Relaxed crystal structures

Ca3Nb2O8 (C2/m), relaxed in r2SCAN:
{"group": "C2/m", "cell": {"a": 10.425, "b": 5.916, "c": 6.683, "beta": 113.17}, "sites": [["Ca", "2a", 0, 0, 0], ["Ca", "4i", 0.1574, 0, 0.561], ["Nb", "4i", 0.3888, 0, 0.1934], ["O", "4i", 0.2443, 0, 0.291], ["O", "4i", 0.3206, 0, 0.8988], ["O", "8j", -0.014, 0.2297, 0.2854]]}

Mg3Nb2O8 (C2/m), relaxed in r2SCAN:
{"group": "C2/m", "cell": {"a": 10.602, "b": 6.043, "c": 5.388, "beta": 99.46}, "sites": [["Mg", "2a", 0, 0, 0], ["Mg", "4i", 0.1545, 0, 0.587], ["Nb", "4i", 0.349, 0, 0.1434], ["O", "4i", 0.1888, 0, 0.2445], ["O", "4i", 0.3214, 0, 0.805], ["O", "8j", -0.0686, 0.2304, 0.2393]]}

Mg3V2O8 (C2/m), relaxed in r2SCAN:
{"group": "C2/m", "cell": {"a": 10.265, "b": 5.706, "c": 5.436, "beta": 100.45}, "sites": [["Mg", "2a", 0, 0, 0], ["Mg", "4i", 0.1594, 0, 0.5923], ["V", "4i", 0.3514, 0, 0.1517], ["O", "4i", 0.2016, 0, 0.2576], ["O", "4i", 0.3216, 0, 0.8431], ["O", "8j", -0.0648, 0.2401, 0.2429]]}

Sr3V2O8 (R-3), relaxed in r2SCAN:
{"group": "R-3", "cell": {"a": 5.622, "c": 20.093}, "sites": [["Sr", "3a", 0, 0, 0], ["Sr", "6c", 0, 0, 0.2016], ["V", "6c", 0, 0, 0.4063], ["O", "6c", 0, 0, 0.3223], ["O", "18f", 0.1995, 0.8694, 0.5654]]}

Mg3V2O8 (C2/m), relaxed in r2SCAN:
{"group": "C2/m", "cell": {"a": 9.86, "b": 6, "c": 5.126, "beta": 110.89}, "sites": [["Mg", "2a", 0, 0, 0], ["Mg", "4h", 0, 0.2601, 0.5], ["V", "4i", 0.3131, 0, 0.8671], ["O", "4i", 0.1189, 0, 0.7416], ["O", "4i", 0.3773, 0, 0.2227], ["O", "8j", 0.1233, 0.2683, 0.2414]]}
